Relaxed surfaces of Si3Ho4B8 (P4/mbm)

Miller indices refer to the conventional cell with roughly a = 7.2 Å, c = 7.7 Å. A slab's termination, or an adsorbate's site, needn't be the most stable one. Unless it was free, the lattice is the bulk crystal's, which may come from another functional.

A (001) slab with B8Ho4Si beyond the crystal's formula (B64Ho32Si22), relaxed in r2SCAN:
118
Lattice="10.0623 0 0 0 10.0623 0 0 0 30.7393" pbc="T T F"
Si 7.028 1.338 7.65
Si 7.085 3.633 7.713
Si 0 0.004 8.321
Si 5.031 0.063 8.315
Si 5.033 4.932 8.311
Ho 9.269 2.516 9.733
Ho 2.496 0.634 9.783
Ho 2.531 4.392 9.823
Ho 7.533 5.607 9.799
Ho 4.457 7.541 9.771
Ho 0.582 7.578 9.816
Ho 7.542 9.465 9.795
Ho 5.638 2.507 9.914
B 10.033 0.023 10.328
B 0 5.024 10.316
B 5.045 0.008 10.351
B 5.048 5.008 10.354
B 2.507 6.634 11.448
B 1.598 2.516 11.492
B 3.401 2.511 11.516
B 6.638 7.541 11.492
B 8.454 7.543 11.487
B 2.501 8.456 11.46
B 6.091 0.66 11.648
B 8.974 0.679 11.621
B 0.654 1.085 11.592
B 4.333 1.06 11.625
B 7.531 1.613 11.561
B 7.532 3.417 11.569
B 0.661 3.949 11.573
B 4.34 3.959 11.636
B 6.092 4.361 11.65
B 8.978 4.353 11.586
B 1.063 5.698 11.571
B 3.955 5.707 11.578
B 5.702 6.104 11.615
B 9.382 6.097 11.58
B 5.702 8.98 11.61
B 9.378 8.994 11.606
B 1.057 9.397 11.598
B 3.95 9.379 11.575
B 10.058 0.004 12.914
B 5.011 5.039 12.926
B 10.054 5.024 12.886
B 5.007 10.045 12.918
Ho 2.494 0.711 13.375
Ho 5.73 2.507 13.423
Ho 9.355 2.518 13.385
Ho 2.495 4.317 13.375
Ho 7.545 5.737 13.377
Ho 0.703 7.547 13.363
Ho 4.299 7.545 13.369
Ho 7.539 9.339 13.386
Si 0 0 15.37
Si 5.031 0 15.37
Si 7.568 1.327 15.378
Si 1.332 2.526 15.377
Si 3.694 2.524 15.379
Si 7.566 3.698 15.38
Si 0 5.031 15.37
Si 5.031 5.031 15.37
Si 2.496 6.365 15.36
Si 6.369 7.539 15.36
Si 8.73 7.536 15.362
Si 2.494 8.735 15.362
Ho 4.333 7.555 17.316
Ho 2.523 0.723 17.354
Ho 5.763 2.518 17.37
Ho 9.359 2.516 17.376
Ho 2.518 4.325 17.362
Ho 7.567 5.746 17.364
Ho 0.707 7.545 17.354
Ho 7.568 9.351 17.365
B 5.055 0.017 17.821
B 5.051 5.024 17.813
B 0.005 10.058 17.825
B 0.008 5.038 17.853
B 9.005 0.666 19.141
B 0.684 1.068 19.134
B 4.36 1.082 19.13
B 4.36 3.959 19.125
B 3.97 5.702 19.09
B 5.723 6.103 19.103
B 5.729 9.002 19.114
B 9.408 8.978 19.147
B 1.088 9.384 19.118
B 3.971 9.402 19.091
B 6.113 0.683 19.164
B 3.424 2.521 19.248
B 0.68 3.965 19.16
B 6.108 4.356 19.161
B 8.999 4.364 19.168
B 1.084 5.71 19.153
B 9.401 6.113 19.166
B 2.531 6.646 19.17
B 8.465 7.546 19.248
B 6.661 7.551 19.223
B 2.531 8.449 19.178
B 7.561 1.607 19.279
B 1.608 2.519 19.252
B 7.555 3.428 19.291
B 0 5.039 20.423
B 5.014 5.055 20.385
B 0.029 10.039 20.411
B 5.018 10.054 20.389
Ho 4.424 7.555 20.825
Ho 2.52 0.598 20.944
Ho 9.48 2.485 20.924
Ho 2.529 4.455 20.94
Ho 7.531 5.67 20.917
Ho 5.605 2.521 20.968
Ho 0.793 7.546 21.006
Ho 7.566 9.428 20.957
Si 5.029 5.13 22.428
Si 5.032 9.999 22.425
Si 0 10.058 22.418
Si 2.977 6.429 23.026
Si 3.034 8.724 23.089

A (001) slab with Ho2Si4 beyond the crystal's formula (B64Ho34Si28), relaxed in r2SCAN:
126
Lattice="7.1151 0 0 0 14.2302 0 0 0 34.8266" pbc="T T F"
Ho 5.396 11.38 8.394
Si 6.739 9.281 9.507
Si 4.847 13.914 9.508
Si 3.104 1.257 9.556
Si 0.961 11.219 9.59
Si 3.339 10.599 10.141
Si 7.086 0.133 10.274
Si 3.591 3.528 10.316
Si 0.016 7.055 10.283
Ho 4.888 8.455 11.723
Ho 5.843 11.983 11.712
Ho 2.295 13.012 11.668
Ho 1.365 2.224 11.798
Ho 5.771 4.896 11.787
Ho 2.221 5.753 11.777
Ho 1.308 9.338 11.803
Ho 4.905 1.344 11.862
B 3.536 10.699 12.2
B 0.007 0.004 12.307
B 7.114 7.139 12.322
B 3.576 3.54 12.361
B 2.936 0.648 13.547
B 6.491 2.926 13.527
B 0.651 4.215 13.494
B 4.197 6.484 13.465
B 2.917 7.766 13.458
B 3.287 9.451 13.507
B 6.476 10.044 13.483
B 4.788 10.409 13.475
B 2.325 10.974 13.494
B 0.636 11.299 13.488
B 3.84 11.934 13.5
B 4.207 13.61 13.509
B 1.256 0.27 13.572
B 6.858 1.231 13.608
B 3.285 2.337 13.636
B 4.81 3.291 13.635
B 2.33 3.854 13.614
B 3.847 4.802 13.588
B 0.277 5.901 13.569
B 5.873 6.849 13.578
B 1.235 7.412 13.589
B 6.822 8.364 13.583
B 0.307 12.981 13.561
B 5.899 13.943 13.589
B 3.556 10.693 14.741
B 3.568 3.579 14.93
B 7.109 7.15 14.876
B 0.022 14.194 14.868
Ho 5.814 11.935 15.348
Ho 4.863 1.262 15.395
Ho 1.276 2.274 15.382
Ho 5.872 4.858 15.384
Ho 2.284 5.882 15.368
Ho 4.807 8.431 15.36
Ho 1.302 9.431 15.373
Ho 2.303 12.916 15.372
Si 3.553 3.596 17.097
Si 0 0 17.413
Si 2.711 0.825 17.409
Si 6.315 2.721 17.414
Si 0.861 4.401 17.411
Si 4.402 6.284 17.401
Si 0 7.115 17.413
Si 2.713 7.946 17.425
Si 6.254 9.83 17.416
Si 0.8 11.509 17.413
Si 4.405 13.405 17.417
Si 3.562 10.634 17.73
Ho 1.244 9.372 19.443
Ho 5.839 11.957 19.444
Ho 2.252 12.968 19.432
Ho 4.812 1.314 19.455
Ho 1.301 2.295 19.479
Ho 5.813 4.799 19.454
Ho 2.308 5.799 19.467
Ho 4.831 8.348 19.459
B 3.547 10.651 19.896
B 7.093 0.036 19.958
B 0.006 7.081 19.951
B 3.559 3.537 20.086
B 1.216 0.287 21.238
B 0.293 5.866 21.244
B 5.88 6.818 21.237
B 1.242 7.381 21.249
B 3.268 9.429 21.239
B 4.785 10.377 21.213
B 2.305 10.939 21.191
B 3.83 11.894 21.191
B 0.257 12.999 21.218
B 2.908 0.621 21.317
B 6.808 1.25 21.265
B 3.275 2.296 21.327
B 6.479 2.931 21.339
B 4.79 3.256 21.332
B 0.639 4.186 21.343
B 3.828 4.779 21.32
B 6.838 8.329 21.258
B 6.464 10.015 21.332
B 0.624 11.304 21.3
B 4.179 13.582 21.28
B 5.859 13.96 21.255
B 2.327 3.821 21.352
B 4.198 6.464 21.369
B 2.919 7.746 21.361
B 0.001 7.091 22.504
B 3.539 10.69 22.465
B 7.108 14.226 22.52
B 3.579 3.531 22.627
Ho 5.807 4.892 23.024
Ho 4.894 8.477 23.049
Ho 1.344 9.335 23.039
Ho 5.75 12.006 23.029
Ho 2.21 12.886 22.965
Ho 1.272 2.247 23.114
Ho 2.228 5.775 23.104
Ho 4.82 1.218 23.159
Si 7.099 7.176 24.544
Si 3.524 10.702 24.51
Si 0.029 14.097 24.552
Si 3.776 3.632 24.686
Si 6.154 3.011 25.237
Si 2.268 0.316 25.319
Si 0.376 4.95 25.32
Si 4.011 12.973 25.271
Ho 1.719 2.85 26.433

A (001) slab with Si2 beyond the crystal's formula (B32Ho16Si14), relaxed in r2SCAN:
62
Lattice="7.1151 0 0 0 7.1151 0 0 0 30.7393" pbc="T T F"
Si 2.75 0.808 7.681
Si 4.365 6.307 7.681
Si 0 0 8.235
Si 3.558 3.558 8.235
Ho 1.327 2.231 9.75
Ho 5.788 4.884 9.75
Ho 4.875 1.318 9.764
Ho 2.24 5.797 9.764
B 0 0 10.29
B 3.558 3.558 10.29
B 2.922 0.636 11.512
B 6.476 2.918 11.49
B 0.639 4.197 11.49
B 4.193 6.479 11.512
B 1.232 0.282 11.563
B 6.833 1.239 11.572
B 3.276 2.325 11.563
B 4.797 3.276 11.572
B 2.318 3.84 11.572
B 3.839 4.79 11.563
B 0.282 5.876 11.572
B 5.883 6.833 11.563
B 0 0 12.857
B 3.558 3.558 12.857
Ho 4.84 1.282 13.363
Ho 1.275 2.283 13.355
Ho 5.84 4.832 13.355
Ho 2.275 5.833 13.363
Si 0 0 15.37
Si 2.716 0.841 15.37
Si 6.279 2.721 15.37
Si 3.558 3.558 15.37
Si 0.836 4.394 15.37
Si 4.399 6.274 15.37
Ho 4.84 1.282 17.377
Ho 1.275 2.283 17.385
Ho 5.84 4.832 17.385
Ho 2.275 5.833 17.377
B 0 0 17.882
B 3.558 3.558 17.882
B 1.232 0.282 19.176
B 2.922 0.636 19.227
B 6.833 1.239 19.167
B 3.276 2.325 19.176
B 6.476 2.918 19.25
B 4.797 3.276 19.167
B 2.318 3.84 19.167
B 0.639 4.197 19.25
B 3.839 4.79 19.176
B 0.282 5.876 19.167
B 4.193 6.479 19.227
B 5.883 6.833 19.176
B 0 0 20.45
B 3.558 3.558 20.45
Ho 4.875 1.318 20.976
Ho 1.327 2.231 20.99
Ho 5.788 4.884 20.99
Ho 2.24 5.797 20.976
Si 0 0 22.504
Si 3.558 3.558 22.504
Si 2.75 0.808 23.058
Si 4.365 6.307 23.058

A (001) slab with Ho4Si4 beyond the crystal's formula (B64Ho36Si28), relaxed in r2SCAN:
128
Lattice="7.1151 0 0 0 14.2302 0 0 0 34.8266" pbc="T T F"
Ho 5.435 11.348 8.44
Ho 1.869 13.549 8.458
Si 3.186 1.477 9.466
Si 6.735 9.174 9.453
Si 1.086 11.06 9.489
Si 4.7 13.852 9.466
Si 6.989 0.108 10.236
Si 3.407 10.586 10.19
Si 3.58 3.633 10.323
Si 0.025 7.026 10.316
Ho 5.818 11.962 11.744
Ho 2.253 12.943 11.75
Ho 4.877 1.345 11.834
Ho 1.36 2.216 11.794
Ho 5.773 4.895 11.819
Ho 2.215 5.762 11.817
Ho 4.909 8.445 11.77
Ho 1.31 9.32 11.817
B 3.538 10.683 12.246
B 7.106 14.214 12.29
B 3.564 3.536 12.364
B 7.114 7.129 12.361
B 2.921 0.635 13.531
B 6.479 2.914 13.508
B 0.643 4.202 13.502
B 4.197 6.47 13.494
B 2.916 7.753 13.488
B 3.282 9.435 13.544
B 6.473 10.028 13.51
B 4.788 10.39 13.519
B 2.32 10.957 13.531
B 0.634 11.292 13.493
B 3.834 11.917 13.533
B 4.196 13.597 13.498
B 1.237 0.267 13.561
B 6.845 1.225 13.58
B 3.272 2.319 13.62
B 4.799 3.274 13.635
B 2.32 3.839 13.62
B 3.84 4.785 13.601
B 0.276 5.888 13.597
B 5.872 6.835 13.619
B 1.237 7.4 13.626
B 6.824 8.352 13.614
B 0.281 12.971 13.565
B 5.882 13.931 13.563
B 3.551 10.679 14.787
B 3.555 3.546 14.933
B 7.111 7.134 14.917
B 7.113 14.2 14.854
Ho 5.812 11.941 15.35
Ho 4.85 1.249 15.38
Ho 1.262 2.252 15.364
Ho 5.856 4.83 15.398
Ho 2.285 5.856 15.384
Ho 4.81 8.423 15.382
Ho 1.297 9.425 15.394
Ho 2.287 12.921 15.362
Si 3.529 3.541 17.113
Si 0 0 17.413
Si 2.722 0.836 17.409
Si 6.312 2.693 17.411
Si 0.868 4.367 17.404
Si 4.412 6.294 17.406
Si 0 7.115 17.413
Si 2.703 7.936 17.421
Si 6.247 9.863 17.422
Si 0.803 11.538 17.416
Si 4.393 13.395 17.417
Si 3.586 10.689 17.713
Ho 5.818 4.805 19.433
Ho 2.305 5.807 19.445
Ho 4.83 8.375 19.442
Ho 1.259 9.4 19.429
Ho 2.265 12.981 19.447
Ho 4.828 1.309 19.465
Ho 1.303 2.289 19.477
Ho 5.853 11.979 19.462
B 0.005 7.096 19.91
B 3.56 10.684 19.893
B 0.002 0.03 19.973
B 3.564 3.551 20.04
B 0.291 5.878 21.212
B 5.878 6.831 21.201
B 1.243 7.395 21.208
B 6.839 8.343 21.23
B 3.275 9.445 21.225
B 4.795 10.391 21.206
B 2.316 10.957 21.192
B 3.843 11.911 21.207
B 0.27 13.005 21.246
B 1.233 0.299 21.263
B 2.919 0.634 21.329
B 6.834 1.259 21.261
B 3.281 2.314 21.293
B 6.481 2.938 21.333
B 4.795 3.273 21.295
B 2.327 3.84 21.307
B 0.642 4.202 21.317
B 3.834 4.795 21.282
B 4.199 6.477 21.339
B 2.918 7.76 21.333
B 6.472 10.028 21.325
B 0.636 11.317 21.318
B 4.194 13.595 21.295
B 5.878 13.963 21.265
B 0.009 0.016 22.537
B 0.001 7.101 22.466
B 3.551 10.694 22.462
B 3.577 3.547 22.581
Ho 5.805 4.911 23.009
Ho 4.9 8.468 23.01
Ho 1.342 9.336 23.007
Ho 5.755 12.014 23.032
Ho 2.238 12.885 22.993
Ho 4.862 1.287 23.077
Ho 1.297 2.269 23.083
Ho 2.206 5.785 23.057
Si 7.09 7.204 24.511
Si 3.535 10.597 24.504
Si 3.708 3.644 24.636
Si 0.126 14.122 24.59
Si 6.029 3.17 25.337
Si 2.415 0.378 25.361
Si 0.38 5.056 25.373
Si 3.929 12.753 25.361
Ho 5.246 0.681 26.369
Ho 1.68 2.882 26.387

A (001) slab with B16Ho8Si2 beyond the crystal's formula (B32Ho16Si8), relaxed in r2SCAN:
56
Lattice="7.1151 0 0 0 7.1151 0 0 0 30.7393" pbc="T T F"
Si 0 0 8.372
Ho 4.928 1.318 9.861
Ho 1.318 2.187 9.861
Ho 5.797 4.928 9.861
Ho 2.187 5.797 9.861
B 3.558 3.558 10.32
B 0 0 10.394
B 2.91 0.645 11.512
B 6.47 2.91 11.512
B 0.645 4.205 11.512
B 4.205 6.47 11.512
B 3.275 2.324 11.598
B 4.791 3.275 11.598
B 2.324 3.84 11.598
B 3.84 4.791 11.598
B 1.233 0.284 11.661
B 6.831 1.233 11.661
B 0.284 5.882 11.661
B 5.882 6.831 11.661
B 3.558 3.558 12.911
B 0 0 12.991
Ho 4.822 1.285 13.394
Ho 1.285 2.293 13.394
Ho 5.83 4.822 13.394
Ho 2.293 5.83 13.394
Si 0 0 15.37
Si 2.723 0.838 15.37
Si 6.277 2.723 15.37
Si 3.558 3.558 15.37
Si 0.838 4.392 15.37
Si 4.392 6.277 15.37
Ho 4.822 1.285 17.346
Ho 1.285 2.293 17.346
Ho 5.83 4.822 17.346
Ho 2.293 5.83 17.346
B 0 0 17.748
B 3.558 3.558 17.829
B 1.233 0.284 19.078
B 6.831 1.233 19.078
B 3.275 2.324 19.142
B 4.791 3.275 19.142
B 2.324 3.84 19.142
B 3.84 4.791 19.142
B 0.284 5.882 19.078
B 5.882 6.831 19.078
B 2.91 0.645 19.227
B 6.47 2.91 19.227
B 0.645 4.205 19.227
B 4.205 6.47 19.227
B 0 0 20.345
B 3.558 3.558 20.419
Ho 4.928 1.318 20.878
Ho 1.318 2.187 20.878
Ho 5.797 4.928 20.878
Ho 2.187 5.797 20.878
Si 0 0 22.368

A (001) slab with B32Ho16Si2 beyond the crystal's formula (B64Ho32Si14), relaxed in r2SCAN:
110
Lattice="7.1151 0 0 0 14.2302 0 0 0 30.7393" pbc="T T F"
Si 0 0 8.356
Ho 1.32 2.182 9.847
Ho 5.758 4.905 9.841
Ho 2.235 5.793 9.837
Ho 4.88 8.438 9.837
Ho 1.357 9.325 9.841
Ho 5.795 12.048 9.847
Ho 4.93 1.323 9.853
Ho 2.185 12.907 9.853
B 3.561 3.556 10.306
B 0 7.115 10.295
B 3.554 10.674 10.306
B 0 0 10.382
B 2.912 0.644 11.507
B 6.471 2.913 11.505
B 0.643 4.204 11.485
B 4.202 6.472 11.504
B 2.913 7.758 11.504
B 6.472 10.026 11.485
B 0.644 11.317 11.505
B 4.203 13.586 11.507
B 6.831 1.234 11.648
B 3.276 2.328 11.588
B 4.79 3.277 11.589
B 2.323 3.845 11.58
B 3.841 4.795 11.587
B 0.285 5.882 11.577
B 5.882 6.831 11.579
B 1.233 7.399 11.579
B 6.83 8.348 11.577
B 3.274 9.435 11.587
B 4.792 10.385 11.58
B 2.325 10.954 11.589
B 3.839 11.902 11.588
B 0.284 12.996 11.648
B 1.235 0.285 11.652
B 5.88 13.945 11.652
B 3.553 3.566 12.894
B 0 7.115 12.885
B 3.562 10.664 12.894
B 0 0 12.976
Ho 4.825 1.295 13.392
Ho 1.285 2.302 13.389
Ho 5.834 4.852 13.358
Ho 2.276 5.843 13.36
Ho 4.839 8.387 13.36
Ho 1.281 9.379 13.358
Ho 5.83 11.928 13.389
Ho 2.29 12.935 13.392
Si 0 0 15.37
Si 2.712 0.826 15.37
Si 6.27 2.757 15.37
Si 3.575 3.591 15.37
Si 0.822 4.427 15.37
Si 4.382 6.271 15.37
Si 0 7.115 15.37
Si 2.733 7.959 15.37
Si 6.293 9.803 15.37
Si 3.54 10.639 15.37
Si 0.845 11.473 15.37
Si 4.404 13.404 15.37
Ho 4.825 1.295 17.348
Ho 2.29 12.935 17.348
Ho 1.285 2.302 17.35
Ho 5.834 4.852 17.381
Ho 2.276 5.843 17.38
Ho 4.839 8.387 17.38
Ho 1.281 9.379 17.381
Ho 5.83 11.928 17.35
B 0 0 17.764
B 3.553 3.566 17.845
B 3.562 10.664 17.845
B 0 7.115 17.854
B 1.235 0.285 19.087
B 6.831 1.234 19.091
B 4.79 3.277 19.15
B 2.325 10.954 19.15
B 0.284 12.996 19.091
B 5.88 13.945 19.087
B 2.912 0.644 19.232
B 3.276 2.328 19.152
B 6.471 2.913 19.235
B 2.323 3.845 19.159
B 3.841 4.795 19.152
B 0.285 5.882 19.163
B 4.202 6.472 19.235
B 5.882 6.831 19.16
B 1.233 7.399 19.16
B 2.913 7.758 19.235
B 6.83 8.348 19.163
B 3.274 9.435 19.152
B 4.792 10.385 19.159
B 0.644 11.317 19.235
B 3.839 11.902 19.152
B 4.203 13.586 19.232
B 0.643 4.204 19.254
B 6.472 10.026 19.254
B 0 0 20.358
B 3.561 3.556 20.434
B 0 7.115 20.444
B 3.554 10.674 20.434
Ho 4.93 1.323 20.886
Ho 1.32 2.182 20.892
Ho 5.758 4.905 20.898
Ho 2.235 5.793 20.903
Ho 4.88 8.438 20.903
Ho 1.357 9.325 20.898
Ho 5.795 12.048 20.892
Ho 2.185 12.907 20.886
Si 0 0 22.383
